Relaxed structures from a DFT study of a Si dangling bond (backed by two O and one Si) near the interface of SiO2 on Si(110)

They can include metastable forms and reference structures, such as a clean host or a free molecule. Learned potentials proposed many of the starting structures, and made any amorphous part.

A reaction's end (H6O73Si152), relaxed in r2SCAN:
231
Lattice="10.8886 0 0 0 11.5491 0 -0.1241 0.8352 31.0585" pbc="T T T"
Si 1.527 4.105 0.527
Si 1.496 0.322 0.605
Si 7.926 2.166 0.614
Si 7.96 6.088 0.628
Si 2.87 6.058 0.665
Si 1.434 7.904 0.672
Si 2.721 9.875 0.699
Si 6.631 0.214 0.824
Si 2.907 2.203 0.755
Si 6.67 4.14 0.838
Si 8.071 9.929 0.801
Si 6.687 8.042 0.852
Si 9.502 2.206 2.423
Si 0.032 4.121 2.426
Si 9.518 6.044 2.442
Si 0.013 0.304 2.487
Si -0.007 7.962 2.549
Si 9.543 9.914 2.614
Si 4.071 6.045 2.687
Si 3.993 9.889 2.686
Si 5.348 0.254 2.755
Si 4.051 2.21 2.779
Si 5.4 4.123 2.774
Si 5.382 7.998 2.768
Si 8.184 2.2 4.443
Si 1.293 0.286 4.502
Si 1.287 4.13 4.468
Si 2.654 6.046 4.548
Si 8.187 6.044 4.451
Si 1.298 7.967 4.526
Si 8.18 9.903 4.55
Si 6.816 0.275 4.57
Si 2.637 2.209 4.611
Si 6.834 4.123 4.591
Si 6.828 7.974 4.592
Si 2.636 9.901 4.574
Si 9.497 2.198 6.414
Si 10.848 4.128 6.421
Si 9.494 6.052 6.424
Si 5.424 0.279 6.475
Si 10.854 0.277 6.451
Si 4.056 2.205 6.489
Si 5.432 4.125 6.485
Si 4.056 6.044 6.454
Si 5.424 7.971 6.486
Si 10.854 7.97 6.466
Si 4.054 9.901 6.466
Si 9.504 9.899 6.485
Si 1.342 0.274 8.376
Si 6.771 0.275 8.402
Si 2.699 2.202 8.405
Si 8.134 2.199 8.352
Si 1.334 4.125 8.352
Si 6.774 4.124 8.409
Si 2.703 6.046 8.382
Si 8.13 6.052 8.358
Si 1.343 7.971 8.383
Si 6.767 7.974 8.417
Si 2.704 9.898 8.401
Si 8.13 9.898 8.398
Si 4.051 2.199 10.331
Si 9.5 2.196 10.276
Si -0.031 4.126 10.279
Si 5.415 4.124 10.331
Si 4.054 6.048 10.314
Si 9.499 6.053 10.28
Si -0.018 7.972 10.311
Si 5.415 7.974 10.348
Si 4.053 9.897 10.34
Si 9.506 9.894 10.308
Si -0.025 11.821 10.303
Si 5.412 11.822 10.327
Si 2.678 2.198 12.241
Si 8.139 2.193 12.205
Si 1.323 4.129 12.212
Si 6.784 4.125 12.244
Si 2.691 6.051 12.232
Si 8.143 6.052 12.211
Si 8.155 9.895 12.235
Si 1.325 11.816 12.243
Si 6.784 11.81 12.239
Si 1.328 7.975 12.255
Si 6.782 7.982 12.273
Si 2.693 9.898 12.271
Si 4.071 2.184 14.136
Si 9.51 2.189 14.116
Si -0.034 4.121 14.138
Si 4.073 6.066 14.14
Si 9.496 6.06 14.133
Si 5.413 4.117 14.164
Si -0.022 7.973 14.194
Si 5.411 7.989 14.204
Si 4.034 9.9 14.223
Si 9.493 9.886 14.173
Si -0.029 11.812 14.176
Si 5.417 11.819 14.16
Si 1.452 4.109 15.97
Si 2.702 6.076 16.036
Si 8.094 6.057 16.02
Si 2.763 2.166 16.073
Si 8.195 2.196 16.052
Si 6.783 4.105 16.078
Si 8.075 9.895 16.058
Si 1.327 11.842 16.117
Si 6.77 11.841 16.084
Si 1.264 7.963 16.179
Si 6.705 7.98 16.181
Si 2.656 9.877 16.168
Si 9.632 2.337 17.947
Si 0.172 4.206 17.876
Si 9.529 5.984 17.853
Si 4.105 2.18 18.022
Si 5.439 4.114 18.03
Si 4.006 5.991 17.984
Si 9.417 9.928 17.957
Si 5.425 11.784 18.028
Si 10.809 11.805 18.028
Si 5.298 7.922 18.148
Si 10.755 7.991 18.135
Si 3.974 9.934 18.154
H 3.191 2.186 19.206
O 8.592 2.762 19.163
O 8.6 5.514 19.151
O 1.011 4.327 19.311
O 3.058 5.995 19.33
O 8.513 10.116 19.333
O 6.365 4.139 19.404
O 0.793 11.534 19.423
O 6.385 11.709 19.368
O 3.052 10.167 19.541
O 6.145 7.66 19.561
Si 7.951 4.145 19.725
Si 1.891 5.342 20.23
Si 7.422 10.848 20.257
Si 1.772 10.686 20.364
Si 10.795 7.743 20.554
O 0.99 6.52 20.861
O 1.05 9.299 21.037
Si 6.171 8.154 21.093
O 6.671 9.692 21.108
O 8.256 4.133 21.29
O 8.09 11.884 21.306
O 2.553 4.514 21.444
O 1.994 11.514 21.72
O 4.688 8.141 21.767
H 0.911 9.442 21.989
O 7.066 7.19 22.06
O 3.15 2.122 22.396
O 5.003 3.994 22.385
Si 3.403 3.717 22.527
Si 8.75 4.578 22.74
Si 7.722 0.813 22.805
O 6.638 2.002 22.832
O 9.248 6.124 22.831
Si 2.131 1.01 22.954
O 9.992 3.676 23.213
Si 8.178 7.272 23.251
Si 6.118 3.409 23.419
Si 4.512 8.289 23.368
O 8.481 8.87 23.44
O 0.748 1.681 23.451
O 9.073 1.227 23.569
O 7.035 11.141 23.58
O 7.413 4.354 23.652
O 3.296 9.283 23.7
Si 10.232 2.268 23.969
O 4.139 6.838 24.002
O 5.882 8.867 24.016
O 2.963 4.08 24.055
Si 7.271 9.685 24.192
O 2.725 11.752 24.229
O 0.857 9.971 24.374
Si 2.435 10.227 24.691
O 7.866 6.862 24.817
H 0.356 9.255 24.775
O 5.355 3.267 24.854
Si 3.905 3.799 25.354
Si 3.63 6.689 25.538
O 10.133 2.531 25.572
O 2.028 6.966 25.635
O 7.617 9.897 25.758
O 10.312 7.18 25.913
O 9.111 4.896 26.118
O 4.013 5.228 26.12
Si 8.832 6.489 26.064
O 2.829 9.964 26.241
H 6.745 0.706 26.266
O 3.241 2.677 26.294
O 4.399 7.843 26.356
Si 9.472 3.444 26.736
Si 0.828 7.026 26.716
Si 6.782 10.88 26.76
O 5.285 10.315 26.88
Si 4.077 9.279 27.031
O 8.126 2.814 27.39
O 8.144 7.041 27.414
O 1.361 1.292 27.571
O 0.895 5.732 27.649
Si 2.641 2.263 27.725
O 1.03 8.287 27.693
O 10.477 3.573 28.003
O 7.46 10.829 28.229
O 9.848 12.007 28.335
O 2.176 3.607 28.506
O 9.687 9.407 28.482
O 3.738 1.465 28.612
Si 0.799 4.449 28.606
O 3.876 8.928 28.599
O 7.358 4.96 28.692
Si 0.524 12.112 28.745
O 5.921 2.835 28.833
Si 7.441 3.362 28.756
Si 7.414 6.559 28.768
O 5.909 7.16 28.844
Si 0.359 9.167 28.855
O 1.105 10.606 28.911
Si 8.92 10.781 28.875
Si 4.76 8.013 29.614
Si 4.803 2.046 29.682
O 8.293 2.921 30.076
O 0.56 4.875 30.147
O 8.292 6.985 30.075
O 0.653 1.324 30.171
O 0.468 8.503 30.319
O 3.749 7.019 30.402
O 5.532 0.885 30.536
O 8.849 10.865 30.481
O 5.513 9.007 30.637
H 3.534 10.708 30.611
O 4.005 3.025 30.693
H 5.583 5.038 30.767

A reaction's end (H6O73Si152), relaxed in r2SCAN:
231
Lattice="10.8886 0 0 0 11.5491 0 -0.1241 0.8352 31.0585" pbc="T T T"
Si 1.526 4.098 0.53
Si 1.505 0.317 0.607
Si 7.93 2.159 0.622
Si 7.964 6.083 0.637
Si 2.87 6.047 0.677
Si 1.44 7.899 0.669
Si 2.728 9.869 0.7
Si 6.633 0.209 0.83
Si 2.91 2.201 0.762
Si 6.676 4.133 0.843
Si 8.075 9.926 0.803
Si 6.692 8.036 0.856
Si 9.507 2.199 2.428
Si 0.033 4.115 2.429
Si 9.524 6.04 2.446
Si 0.017 0.298 2.488
Si -0.001 7.958 2.548
Si 9.547 9.908 2.617
Si 4.074 6.041 2.695
Si 3.996 9.884 2.689
Si 5.35 0.249 2.759
Si 4.055 2.206 2.784
Si 5.404 4.119 2.777
Si 5.386 7.994 2.772
Si 8.188 2.195 4.445
Si 1.297 0.281 4.502
Si 1.29 4.125 4.47
Si 8.191 6.041 4.453
Si 1.301 7.963 4.528
Si 6.82 0.27 4.572
Si 2.64 2.205 4.614
Si 6.838 4.12 4.593
Si 2.657 6.042 4.554
Si 6.832 7.97 4.595
Si 2.639 9.896 4.576
Si 8.184 9.899 4.552
Si 10.857 0.273 6.45
Si 9.501 2.194 6.414
Si 10.851 4.124 6.421
Si 9.498 6.049 6.424
Si 5.427 0.275 6.475
Si 4.059 2.201 6.489
Si 5.435 4.121 6.485
Si 4.06 6.041 6.456
Si 5.427 7.968 6.488
Si 10.857 7.967 6.468
Si 4.058 9.897 6.466
Si 9.508 9.896 6.487
Si 8.137 2.196 8.349
Si 1.345 0.271 8.373
Si 6.774 0.272 8.4
Si 2.702 2.199 8.404
Si 1.337 4.122 8.351
Si 6.778 4.121 8.408
Si 2.706 6.044 8.383
Si 8.133 6.049 8.356
Si 1.347 7.968 8.386
Si 6.771 7.971 8.418
Si 2.708 9.895 8.401
Si 8.133 9.895 8.398
Si 4.055 2.196 10.328
Si 9.504 2.193 10.271
Si -0.028 4.125 10.275
Si 5.418 4.122 10.328
Si 4.059 6.047 10.312
Si 9.502 6.051 10.276
Si -0.016 7.97 10.314
Si 5.419 7.972 10.348
Si 4.057 9.894 10.338
Si 9.509 9.892 10.309
Si -0.022 11.818 10.298
Si 5.416 11.819 10.323
Si 2.679 2.195 12.235
Si 8.141 2.191 12.197
Si 1.329 4.129 12.206
Si 6.787 4.123 12.24
Si 2.697 6.05 12.229
Si 8.145 6.052 12.205
Si 8.157 9.893 12.235
Si 1.329 11.812 12.236
Si 6.787 11.808 12.233
Si 1.334 7.973 12.257
Si 6.784 7.981 12.275
Si 2.698 9.896 12.27
Si 4.068 2.179 14.13
Si 9.519 2.189 14.1
Si -0.028 4.12 14.129
Si 4.081 6.065 14.136
Si 9.499 6.056 14.125
Si 5.418 11.818 14.149
Si 5.41 4.109 14.156
Si -0.021 7.973 14.195
Si 5.416 7.991 14.211
Si 4.036 9.9 14.223
Si 9.497 9.887 14.173
Si -0.024 11.812 14.167
Si 8.207 2.196 16.032
Si 1.456 4.102 15.961
Si 8.072 6.048 15.992
Si 2.714 6.061 16.033
Si 2.768 2.16 16.073
Si 6.781 4.091 16.064
Si 8.077 9.902 16.058
Si 1.321 11.844 16.11
Si 6.781 11.851 16.061
Si 1.299 7.964 16.162
Si 6.704 7.985 16.194
Si 2.669 9.895 16.179
Si 9.498 5.935 17.815
Si 9.629 2.325 17.935
Si 0.17 4.188 17.863
Si 4.116 2.177 18.019
Si 5.45 4.106 18.021
Si 4.025 5.981 17.973
Si 10.68 7.958 18.013
Si 9.416 9.957 17.962
Si -0.052 11.817 18.047
Si 5.456 11.794 18.006
Si 5.282 7.934 18.161
Si 3.99 9.971 18.166
O 8.583 2.759 19.14
O 8.584 5.514 19.132
H 3.21 2.182 19.208
O 0.995 4.331 19.301
O 3.084 5.946 19.323
O 6.43 11.706 19.334
O 6.364 4.132 19.404
O 8.531 10.08 19.355
O 0.857 11.604 19.406
O 6.09 7.662 19.593
O 3.128 10.282 19.551
Si 7.95 4.139 19.717
Si 1.896 5.327 20.216
Si 0.276 7.919 20.301
Si 7.431 10.841 20.259
Si 1.765 10.658 20.362
O 1.023 6.557 20.798
O 1.057 9.263 20.765
H 9.838 7.945 20.945
Si 6.105 8.178 21.12
O 6.655 9.7 21.105
O 8.291 4.126 21.272
O 8.095 11.881 21.302
O 2.499 4.505 21.458
O 1.959 11.461 21.74
O 4.621 8.215 21.785
O 6.977 7.198 22.092
O 3.11 2.097 22.376
O 4.958 3.985 22.359
Si 3.363 3.688 22.523
Si 8.737 4.601 22.73
Si 7.708 0.833 22.792
O 6.616 2.016 22.784
O 9.192 6.163 22.801
Si 2.092 0.978 22.946
O 9.98 3.723 23.242
Si 8.1 7.27 23.277
O 0.719 1.693 23.424
Si 6.091 3.416 23.384
Si 4.441 8.334 23.392
O 8.414 8.864 23.442
O 9.041 1.279 23.561
O 7.378 4.375 23.606
O 7.022 11.168 23.576
O 3.195 9.271 23.765
Si 10.222 2.292 23.965
O 4.126 6.858 24.001
O 5.815 8.929 24.03
O 2.94 4.056 24.053
Si 7.227 9.711 24.196
O 2.688 11.771 24.253
H 0.355 9.215 24.635
O 0.778 10.075 24.614
O 5.347 3.27 24.827
O 7.828 6.848 24.839
Si 2.378 10.26 24.756
Si 3.899 3.796 25.344
Si 3.614 6.694 25.535
O 10.136 2.535 25.573
O 2.01 6.957 25.628
O 7.595 9.915 25.757
O 10.294 7.164 25.91
O 9.085 4.885 26.125
O 4.005 5.229 26.101
Si 8.816 6.48 26.074
H 6.699 0.708 26.284
O 3.26 2.677 26.301
O 2.855 10.014 26.291
O 4.373 7.843 26.368
Si 9.47 3.438 26.74
Si 0.812 7.027 26.71
Si 6.775 10.885 26.782
O 5.303 10.284 26.957
Si 4.07 9.275 27.063
O 8.129 2.799 27.4
O 8.141 7.04 27.428
O 1.371 1.295 27.572
Si 2.649 2.267 27.726
O 0.883 5.738 27.654
O 1.024 8.288 27.686
O 10.477 3.574 28.005
O 7.479 10.854 28.238
O 9.864 12.015 28.345
O 2.179 3.614 28.502
O 9.692 9.412 28.495
O 3.74 1.469 28.622
Si 0.799 4.452 28.605
O 3.856 8.898 28.626
O 7.373 4.951 28.704
Si 0.541 12.112 28.746
O 5.926 2.833 28.846
Si 7.449 3.352 28.765
Si 7.416 6.55 28.779
O 5.908 7.143 28.858
Si 0.366 9.168 28.851
O 1.116 10.604 28.918
Si 8.935 10.791 28.884
Si 4.759 7.993 29.628
Si 4.806 2.046 29.69
O 8.3 2.91 30.086
O 0.563 4.87 30.15
O 8.295 6.981 30.085
O 0.672 1.325 30.172
O 0.48 8.497 30.315
O 3.762 6.993 30.426
O 5.531 0.883 30.545
O 8.861 10.872 30.491
O 5.514 8.994 30.645
H 3.545 10.704 30.616
O 4.01 3.027 30.702
H 5.591 5.03 30.771

A reaction's end (H6O73Si152), relaxed in r2SCAN:
231
Lattice="10.8886 0 0 0 11.5491 0 -0.1241 0.8352 31.0585" pbc="T T T"
Si 1.534 4.099 0.527
Si 1.507 0.317 0.607
Si 7.935 2.16 0.616
Si 7.971 6.083 0.626
Si 2.877 6.049 0.675
Si 1.446 7.899 0.672
Si 2.731 9.87 0.701
Si 6.638 0.209 0.823
Si 2.915 2.199 0.757
Si 6.68 4.135 0.837
Si 8.081 9.926 0.803
Si 6.699 8.036 0.855
Si 9.508 2.202 2.426
Si 0.037 4.116 2.426
Si 9.525 6.04 2.442
Si 0.019 0.3 2.487
Si 0 7.959 2.547
Si 9.549 9.91 2.618
Si 4.077 6.041 2.694
Si 3.999 9.885 2.688
Si 5.354 0.25 2.754
Si 4.058 2.208 2.78
Si 5.408 4.12 2.773
Si 5.389 7.994 2.77
Si 8.187 2.197 4.444
Si 1.296 0.283 4.502
Si 1.29 4.127 4.469
Si 8.191 6.043 4.451
Si 1.301 7.965 4.527
Si 6.819 0.272 4.571
Si 2.64 2.207 4.61
Si 6.838 4.122 4.592
Si 2.657 6.044 4.553
Si 6.831 7.971 4.596
Si 2.639 9.899 4.575
Si 8.183 9.901 4.552
Si 9.497 2.197 6.415
Si 10.848 4.127 6.421
Si 9.495 6.051 6.424
Si 5.423 0.278 6.474
Si 10.854 0.277 6.45
Si 4.056 2.205 6.489
Si 5.432 4.124 6.485
Si 4.056 6.044 6.458
Si 5.424 7.971 6.488
Si 10.854 7.97 6.466
Si 4.054 9.9 6.468
Si 9.505 9.899 6.487
Si 1.339 0.275 8.376
Si 6.768 0.276 8.402
Si 2.696 2.203 8.404
Si 8.13 2.2 8.351
Si 1.331 4.125 8.353
Si 6.771 4.125 8.41
Si 2.7 6.047 8.384
Si 8.127 6.053 8.358
Si 1.34 7.972 8.385
Si 6.764 7.975 8.42
Si 2.702 9.899 8.402
Si 8.127 9.899 8.397
Si 4.046 2.201 10.331
Si 9.494 2.198 10.276
Si -0.037 4.129 10.278
Si 5.409 4.126 10.332
Si 4.049 6.051 10.318
Si 9.493 6.055 10.28
Si -0.024 7.974 10.311
Si 5.41 7.977 10.35
Si 4.046 9.899 10.342
Si 9.5 9.896 10.309
Si -0.031 11.822 10.3
Si 5.407 11.824 10.325
Si 2.667 2.2 12.238
Si 8.13 2.197 12.203
Si 1.317 4.134 12.211
Si 6.776 4.129 12.246
Si 2.683 6.056 12.234
Si 8.136 6.056 12.211
Si 8.146 9.898 12.234
Si 1.314 11.819 12.241
Si 6.776 11.813 12.238
Si 1.319 7.978 12.256
Si 6.773 7.985 12.277
Si 2.683 9.901 12.273
Si 4.058 2.185 14.133
Si 9.5 2.199 14.112
Si -0.043 4.129 14.134
Si 4.063 6.071 14.145
Si 9.484 6.065 14.136
Si 5.395 4.118 14.161
Si -0.032 7.979 14.196
Si 5.401 7.995 14.211
Si 4.02 9.904 14.228
Si 9.483 9.89 14.171
Si -0.042 11.819 14.173
Si 5.405 11.82 14.156
Si 8.176 2.209 16.041
Si 1.444 4.11 15.967
Si 2.685 6.082 16.039
Si 8.061 6.055 16.011
Si 2.753 2.166 16.072
Si 6.747 4.111 16.082
Si 8.071 9.903 16.059
Si 1.311 11.847 16.112
Si 6.769 11.851 16.07
Si 1.254 7.972 16.181
Si 6.69 7.989 16.192
Si 2.648 9.888 16.18
Si 9.49 5.965 17.837
Si 9.605 2.319 17.937
Si 0.133 4.191 17.85
Si 4.094 2.183 18.023
Si 5.405 4.13 18.046
Si 3.975 6.02 17.997
Si 9.423 9.931 17.953
Si -0.066 11.81 18.043
Si 5.438 11.801 18.013
Si 10.715 7.944 18.107
Si 5.275 7.948 18.163
Si 3.972 9.976 18.166
O 8.561 2.755 19.148
O 8.578 5.508 19.15
H 3.179 2.173 19.206
O 0.961 4.324 19.309
O 2.979 6.048 19.338
O 8.512 10.111 19.329
O 6.34 4.142 19.416
O 0.843 11.611 19.408
O 6.398 11.717 19.354
O 6.111 7.667 19.579
O 3.114 10.28 19.554
Si 7.93 4.137 19.719
Si 1.896 5.27 20.213
Si 7.423 10.853 20.251
Si 1.753 10.662 20.361
Si 10.771 8.14 20.526
O 1.041 9.282 20.788
O 0.961 6.451 20.982
Si 6.147 8.172 21.108
O 6.668 9.703 21.108
O 8.264 4.115 21.281
O 8.095 11.887 21.297
O 2.542 4.451 21.429
O 1.972 11.48 21.73
H 0.518 6.145 21.788
O 4.668 8.176 21.788
O 7.047 7.196 22.064
O 3.166 2.076 22.399
O 4.998 3.978 22.366
Si 3.411 3.663 22.525
Si 8.742 4.577 22.729
Si 7.733 0.82 22.796
O 6.644 2.005 22.819
O 9.255 6.132 22.785
Si 2.123 0.968 22.95
O 10.005 3.706 23.212
Si 8.174 7.279 23.238
O 0.762 1.705 23.434
Si 6.118 3.407 23.406
Si 4.484 8.315 23.391
O 8.466 8.872 23.437
O 9.081 1.259 23.547
O 7.407 4.365 23.636
O 7.054 11.155 23.584
O 3.24 9.258 23.76
Si 10.249 2.281 23.959
O 2.961 4.066 24.038
O 4.149 6.843 24.005
O 5.86 8.902 24.026
Si 7.266 9.695 24.196
O 2.712 11.751 24.251
O 0.807 10.053 24.585
H 0.365 9.205 24.665
Si 2.405 10.238 24.746
O 5.355 3.271 24.839
O 7.884 6.844 24.798
Si 3.902 3.795 25.344
Si 3.632 6.691 25.537
O 10.146 2.539 25.562
O 2.027 6.962 25.622
O 7.624 9.896 25.76
O 10.317 7.168 25.906
O 9.109 4.888 26.117
O 4.005 5.223 26.108
Si 8.837 6.482 26.06
O 3.248 2.673 26.285
O 2.866 9.994 26.284
H 6.737 12.244 26.276
O 4.396 7.836 26.369
Si 9.482 3.439 26.735
Si 0.833 7.027 26.712
Si 6.798 10.872 26.776
O 5.318 10.283 26.932
Si 4.09 9.271 27.057
O 8.14 2.803 27.392
O 8.142 7.039 27.405
O 1.375 1.289 27.57
O 0.904 5.73 27.643
Si 2.654 2.26 27.719
O 1.042 8.282 27.691
O 10.49 3.572 27.998
O 7.486 10.837 28.238
O 9.868 12.007 28.343
O 2.19 3.607 28.498
O 9.704 9.404 28.49
O 3.754 1.467 28.605
Si 0.812 4.448 28.601
O 3.874 8.904 28.62
O 7.383 4.954 28.689
Si 0.545 12.108 28.746
O 5.934 2.836 28.837
Si 7.457 3.355 28.758
Si 7.425 6.552 28.766
O 5.916 7.144 28.851
Si 0.377 9.164 28.854
O 1.124 10.601 28.917
Si 8.944 10.781 28.884
Si 4.77 7.995 29.626
Si 4.814 2.045 29.68
O 8.307 2.914 30.079
O 0.574 4.872 30.143
O 8.303 6.983 30.073
O 0.676 1.323 30.17
O 0.486 8.495 30.316
O 3.768 6.998 30.421
O 5.541 0.882 30.534
O 8.87 10.862 30.491
O 5.524 8.996 30.642
H 3.547 10.705 30.615
O 4.012 3.021 30.692
H 5.595 5.029 30.764

A reaction's end (H6O73Si152), relaxed in HSE06:
231
Lattice="10.8886 0 0 0 11.5491 0 -0.1241 0.8352 31.0585" pbc="T T T"
Si 1.528 4.093 0.546
Si 1.511 0.313 0.64
Si 7.93 2.164 0.651
Si 2.869 6.046 0.691
Si 7.96 6.084 0.654
Si 1.442 7.899 0.691
Si 2.73 9.866 0.735
Si 2.912 2.2 0.789
Si 8.062 9.93 0.818
Si 6.627 0.217 0.854
Si 6.676 4.136 0.87
Si 6.685 8.035 0.873
Si 0.031 4.116 2.442
Si 0.014 0.297 2.508
Si 9.507 2.2 2.451
Si 9.521 6.04 2.461
Si -0.005 7.958 2.562
Si 9.544 9.908 2.626
Si 4.073 6.04 2.71
Si 3.998 9.883 2.717
Si 5.347 0.25 2.783
Si 4.059 2.209 2.806
Si 5.405 4.122 2.801
Si 5.383 7.993 2.79
Si 1.296 0.281 4.516
Si 8.188 2.196 4.46
Si 1.288 4.127 4.479
Si 8.192 6.042 4.465
Si 1.299 7.964 4.539
Si 6.823 0.27 4.587
Si 2.636 2.207 4.626
Si 6.841 4.121 4.61
Si 2.654 6.043 4.564
Si 6.833 7.969 4.607
Si 2.636 9.897 4.594
Si 8.184 9.899 4.561
Si 9.502 2.195 6.423
Si 10.851 4.126 6.427
Si 9.5 6.05 6.431
Si 5.426 0.276 6.483
Si 10.856 0.274 6.459
Si 4.06 2.203 6.495
Si 5.433 4.122 6.494
Si 4.06 6.042 6.461
Si 5.426 7.969 6.494
Si 10.856 7.968 6.475
Si 4.059 9.897 6.476
Si 9.509 9.896 6.492
Si 1.347 0.272 8.376
Si 6.775 0.273 8.403
Si 2.702 2.2 8.405
Si 8.136 2.198 8.352
Si 1.34 4.123 8.352
Si 6.779 4.123 8.411
Si 2.706 6.045 8.384
Si 8.132 6.051 8.357
Si 1.348 7.97 8.387
Si 6.772 7.972 8.421
Si 2.708 9.896 8.406
Si 8.132 9.896 8.399
Si 4.057 2.198 10.324
Si 9.506 2.195 10.268
Si -0.028 4.126 10.271
Si 5.417 4.123 10.326
Si 4.061 6.049 10.31
Si 9.504 6.053 10.271
Si -0.016 7.972 10.31
Si 5.42 7.973 10.348
Si 4.059 9.895 10.338
Si 9.51 9.893 10.304
Si -0.022 11.819 10.295
Si 5.416 11.821 10.321
Si 2.677 2.196 12.225
Si 8.142 2.193 12.189
Si 1.33 4.131 12.198
Si 6.789 4.125 12.231
Si 2.697 6.052 12.222
Si 8.146 6.053 12.196
Si 1.336 7.975 12.248
Si 8.159 9.894 12.228
Si 1.331 11.812 12.227
Si 6.79 11.809 12.226
Si 6.787 7.982 12.27
Si 2.699 9.897 12.264
Si 4.07 2.18 14.112
Si 9.523 2.189 14.086
Si -0.027 4.122 14.117
Si 5.409 4.112 14.138
Si 4.083 6.068 14.124
Si 9.502 6.059 14.11
Si 5.419 11.819 14.136
Si -0.019 7.974 14.181
Si 5.418 7.993 14.202
Si 4.039 9.901 14.212
Si 9.499 9.888 14.161
Si -0.023 11.812 14.152
Si 1.463 4.103 15.941
Si 8.21 2.197 16.013
Si 6.789 4.091 16.035
Si 2.716 6.065 16.018
Si 8.071 6.052 15.97
Si 8.076 9.903 16.041
Si 6.784 11.852 16.044
Si 2.773 2.161 16.051
Si 1.299 7.965 16.146
Si 1.327 11.846 16.088
Si 6.703 7.986 16.186
Si 2.668 9.896 16.161
Si 0.176 4.193 17.839
Si 9.501 5.935 17.786
Si 9.638 2.33 17.908
Si 9.416 9.966 17.943
Si 4.127 2.178 17.989
Si 5.464 4.103 17.987
Si 4.034 5.973 17.954
Si 10.672 7.961 17.989
Si -0.046 11.822 18.02
Si 5.457 11.791 17.986
Si 3.984 9.975 18.148
Si 5.275 7.935 18.152
O 8.604 2.759 19.119
O 8.59 5.507 19.1
H 3.224 2.193 19.177
O 0.995 4.337 19.277
O 3.106 5.909 19.306
O 8.54 10.104 19.337
O 6.423 11.695 19.315
O 6.378 4.12 19.364
O 0.859 11.616 19.379
O 3.124 10.299 19.529
O 6.071 7.667 19.588
Si 7.96 4.135 19.688
Si 1.902 5.321 20.195
Si 7.43 10.845 20.242
Si 0.283 7.92 20.271
Si 1.759 10.668 20.337
O 1.055 9.27 20.721
O 1.048 6.569 20.757
H 9.855 7.934 20.932
Si 6.107 8.181 21.114
O 6.668 9.695 21.083
O 8.292 4.129 21.243
O 8.076 11.887 21.292
O 2.48 4.506 21.451
O 1.929 11.459 21.724
O 4.631 8.224 21.791
O 6.979 7.204 22.087
O 4.929 3.956 22.343
O 3.06 2.095 22.356
Si 3.335 3.677 22.512
Si 8.715 4.594 22.708
Si 7.69 0.822 22.785
O 6.599 2.003 22.785
O 9.177 6.151 22.792
Si 2.056 0.971 22.932
O 9.941 3.705 23.235
Si 8.096 7.261 23.277
O 0.683 1.678 23.42
Si 6.067 3.405 23.367
Si 4.448 8.338 23.395
O 8.416 8.853 23.443
O 9.015 1.263 23.566
O 7.346 4.377 23.565
O 7.007 11.149 23.555
O 3.218 9.293 23.764
Si 10.19 2.281 23.965
O 2.926 4.043 24.044
O 4.102 6.871 24.001
O 5.828 8.906 24.037
Si 7.231 9.703 24.19
O 2.666 11.777 24.238
H 0.392 9.185 24.624
O 0.796 10.052 24.623
O 5.333 3.27 24.814
O 7.838 6.839 24.84
Si 2.39 10.266 24.756
Si 3.887 3.793 25.332
Si 3.599 6.696 25.533
O 10.107 2.533 25.571
O 1.998 6.955 25.646
O 7.606 9.928 25.743
O 10.289 7.148 25.938
O 9.066 4.878 26.137
O 3.995 5.228 26.081
Si 8.808 6.472 26.087
H 6.684 0.707 26.274
O 3.256 2.681 26.301
O 2.884 10.027 26.285
O 4.362 7.836 26.371
Si 9.465 3.437 26.749
Si 0.808 7.031 26.734
Si 6.786 10.886 26.774
O 5.328 10.261 26.964
Si 4.084 9.271 27.064
O 8.14 2.801 27.437
O 8.127 7.031 27.437
O 1.389 1.295 27.604
Si 2.661 2.276 27.733
O 0.893 5.759 27.694
O 1.016 8.3 27.695
O 10.493 3.586 27.992
O 7.504 10.87 28.219
O 9.885 12.017 28.379
O 2.188 3.624 28.499
O 9.7 9.421 28.527
O 3.762 1.493 28.624
Si 0.808 4.455 28.615
O 3.871 8.896 28.627
O 7.381 4.953 28.732
Si 7.461 3.358 28.799
Si 7.413 6.549 28.797
Si 0.56 12.11 28.775
O 5.942 2.843 28.887
O 5.904 7.133 28.878
Si 0.373 9.174 28.872
O 1.13 10.603 28.942
Si 8.942 10.801 28.898
Si 4.758 7.991 29.64
Si 4.81 2.06 29.712
O 8.309 2.924 30.122
O 8.285 6.983 30.104
O 0.693 1.314 30.203
O 0.574 4.85 30.165
O 0.495 8.503 30.332
O 3.754 7.003 30.44
O 8.827 10.88 30.5
O 5.524 0.896 30.574
O 4 3.029 30.72
O 5.514 8.984 30.66
H 3.549 10.702 30.653
H 5.588 5.026 30.801
